Relaxed crystal structures

FeGa2S5 (P2/c), relaxed in r2SCAN+rVV10:
{"group": "P2/c", "cell": {"a": 14.221, "b": 3.501, "c": 6.032, "beta": 90.69}, "sites": [["Fe", "2e", 0, 0.2391, 0.25], ["Ga", "4g", 0.3782, 0.2953, 0.5865], ["S", "2f", 0.5, 0.3311, 0.25], ["S", "4g", 0.0836, 0.2598, 0.5874], ["S", "4g", 0.2988, 0.2091, 0.9204]]}

FeGa2S5 (P21), relaxed in r2SCAN+rVV10:
{"group": "P2_1", "cell": {"a": 5.418, "b": 5.446, "c": 19.259, "beta": 91.44}, "sites": [["Fe", "2a", -0.005, -0.0029, 0.0694], ["Fe", "2a", 0.5158, 0.5, 0.0689], ["S", "2a", 0.6222, 0.8728, 0.0983], ["S", "2a", 0.8977, 0.3719, 0.0978], ["S", "2a", 0.1259, 0.6097, 0.04], ["S", "2a", 0.3833, 0.1096, 0.0406], ["S", "2a", 0.0673, 0.9143, 0.1861], ["S", "2a", 0.4898, 0.4165, 0.1861], ["Ga", "2a", 0.1016, 0.3198, 0.2124], ["Ga", "2a", 0.6776, 0.7787, 0.2297], ["S", "2a", 0.4976, 0.983, 0.3165], ["S", "2a", 0.9433, 0.4797, 0.3099], ["Ga", "2a", 0.2417, 0.7129, 0.3605], ["S", "2a", 0.489, 0.4552, 0.4325], ["S", "2a", 0.9971, 0.96, 0.4329], ["Ga", "2a", 0.2514, 0.2066, 0.5016]]}

FeGa2S5 (Pmn21), relaxed in r2SCAN+rVV10:
{"group": "Pmn2_1", "cell": {"a": 3.566, "b": 16.175, "c": 5.641}, "sites": [["Fe", "2a", 0, 0.0734, 0], ["S", "2a", 0, 0.1215, 0.382], ["S", "2a", 0, 0.0214, 0.6127], ["S", "2a", 0, 0.8031, 0.4103], ["Ga", "2a", 0, 0.228, 0.6646], ["S", "2a", 0, 0.3375, 0.4351], ["Ga", "2a", 0, 0.4428, 0.6818], ["S", "2a", 0, 0.5604, 0.4428]]}

FeGa2S5 (Pmn21), relaxed in r2SCAN+rVV10:
{"group": "Pmn2_1", "cell": {"a": 3.553, "b": 15.301, "c": 5.512}, "sites": [["Fe", "2a", 0, 0.0698, 0], ["S", "2a", 0, 0.1245, 0.371], ["S", "2a", 0, 0.0133, 0.623], ["S", "2a", 0, 0.8329, 0.4192], ["Ga", "2a", 0, 0.7927, 0.0336], ["S", "2a", 0, 0.666, 0.8531], ["Ga", "2a", 0, 0.5605, 0.1248], ["S", "2a", 0, 0.4339, 0.8884]]}

FeGa2S5 (Pnnm), relaxed in r2SCAN+rVV10:
{"group": "Pnnm", "cell": {"a": 35.899, "b": 5.241, "c": 3.637}, "sites": [["S", "4g", 0.0184, 0.8467, 0], ["Ga", "4g", 0.0703, 0.0823, 0], ["S", "4g", 0.4311, 0.8568, 0], ["Ga", "4g", 0.3747, 0.0767, 0], ["S", "4g", 0.1241, 0.851, 0], ["S", "4g", 0.3262, 0.8251, 0], ["Fe", "4g", 0.2768, 0.0781, 0], ["S", "4g", 0.2246, 0.8306, 0]]}

FeGa2S5 (Pmn21), relaxed in r2SCAN+rVV10:
{"group": "Pmn2_1", "cell": {"a": 3.526, "b": 76.906, "c": 5.402}, "sites": [["Fe", "2a", 0, 0.1273, 0.003], ["Fe", "2a", 0, 0.0708, 0], ["Fe", "2a", 0, 0.0142, 0.0001], ["Fe", "2a", 0, 0.9575, 0.0001], ["Fe", "2a", 0, 0.9008, 0.0004], ["S", "2a", 0, 0.138, 0.3758], ["S", "2a", 0, 0.0824, 0.3777], ["S", "2a", 0, 0.0257, 0.3781], ["S", "2a", 0, 0.969, 0.378], ["S", "2a", 0, 0.9125, 0.3782], ["S", "2a", 0, 0.116, 0.6296], ["S", "2a", 0, 0.0593, 0.6221], ["S", "2a", 0, 0.0026, 0.6222], ["S", "2a", 0, 0.946, 0.6223], ["S", "2a", 0, 0.8893, 0.6193], ["S", "2a", 0, 0.8532, 0.4257], ["Ga", "2a", 0, 0.8451, 0.0344], ["S", "2a", 0, 0.82, 0.8479], ["S", "2a", 0, 0.2496, 0.8669], ["S", "2a", 0, 0.6788, 0.8663], ["S", "2a", 0, 0.3927, 0.8665], ["S", "2a", 0, 0.5358, 0.8666], ["Ga", "2a", 0, 0.7986, 0.1181], ["Ga", "2a", 0, 0.227, 0.1165], ["Ga", "2a", 0, 0.2724, 0.113], ["Ga", "2a", 0, 0.7015, 0.113], ["Ga", "2a", 0, 0.656, 0.1135], ["Ga", "2a", 0, 0.37, 0.1135], ["Ga", "2a", 0, 0.4155, 0.1136], ["Ga", "2a", 0, 0.5585, 0.1136], ["Ga", "2a", 0, 0.513, 0.1136], ["S", "2a", 0, 0.2013, 0.8882], ["S", "2a", 0, 0.7731, 0.8888], ["S", "2a", 0, 0.727, 0.8855], ["S", "2a", 0, 0.2979, 0.8855], ["S", "2a", 0, 0.3445, 0.886], ["S", "2a", 0, 0.6305, 0.8861], ["S", "2a", 0, 0.584, 0.8861], ["S", "2a", 0, 0.441, 0.8861], ["S", "2a", 0, 0.4875, 0.8861]]}

FeGa2S5 (Pnma), relaxed in r2SCAN+rVV10:
{"group": "Pbnm", "cell": {"a": 6.173, "b": 6.093, "c": 17.141}, "sites": [["Fe", "4a", 0, 0, 0], ["S", "8d", 0.6027, 0.8875, 0.029], ["S", "8d", 0.0743, 0.9593, 0.1365], ["Ga", "8d", 0.0836, 0.3322, 0.1522], ["S", "4c", 0.9065, 0.4824, 0.25]]}

FeGa2S5 (Pnnm), relaxed in r2SCAN+rVV10:
{"group": "Pnnm", "cell": {"a": 28.078, "b": 5.931, "c": 3.624}, "sites": [["Fe", "4g", 0.2078, 0.4169, 0], ["S", "4g", 0.1808, 0.7962, 0], ["S", "4g", 0.2372, 1.0254, 0], ["Ga", "4g", 0.1085, 1.0071, 0], ["S", "4g", 0.0464, 0.2957, 0], ["S", "4g", 0.3482, 0.7897, 0], ["Ga", "4g", 0.4193, 0.9658, 0], ["S", "4g", 0.4322, 0.3353, 0]]}

FeGa2S5 (Pmn21), relaxed in HSE06+D3:
{"group": "Pmn2_1", "cell": {"a": 3.628, "b": 15.135, "c": 5.83}, "sites": [["Fe", "2a", 0, 0.0868, 0], ["S", "2a", 0, 0.1318, 0.415], ["S", "2a", 0, 0.0224, 0.6257], ["S", "2a", 0, 0.8081, 0.4411], ["Ga", "2a", 0, 0.7839, 0.0727], ["S", "2a", 0, 0.6607, 0.881], ["Ga", "2a", 0, 0.5562, 0.145], ["S", "2a", 0, 0.4346, 0.8924]]}

FeGa2S5 (Pmn21), relaxed in r2SCAN+rVV10:
{"group": "Pmn2_1", "cell": {"a": 3.514, "b": 30.594, "c": 5.413}, "sites": [["Fe", "2a", 0, 0.0358, 0], ["Fe", "2a", 0, 0.8932, 0.0049], ["Ga", "2a", 0, 0.1793, 0.0342], ["Ga", "2a", 0, 0.3529, 0.2966], ["Ga", "2a", 0, 0.4671, 0.3005], ["Ga", "2a", 0, 0.7112, 0.2928], ["S", "2a", 0, 0.0064, 0.3776], ["S", "2a", 0, 0.0646, 0.6188], ["S", "2a", 0, 0.1563, 0.4296], ["S", "2a", 0, 0.2882, 0.524], ["S", "2a", 0, 0.4098, 0.5459], ["S", "2a", 0, 0.5312, 0.5278], ["S", "2a", 0, 0.6471, 0.5236], ["S", "2a", 0, 0.7668, 0.5544], ["S", "2a", 0, 0.8672, 0.3748], ["S", "2a", 0, 0.9218, 0.6279]]}
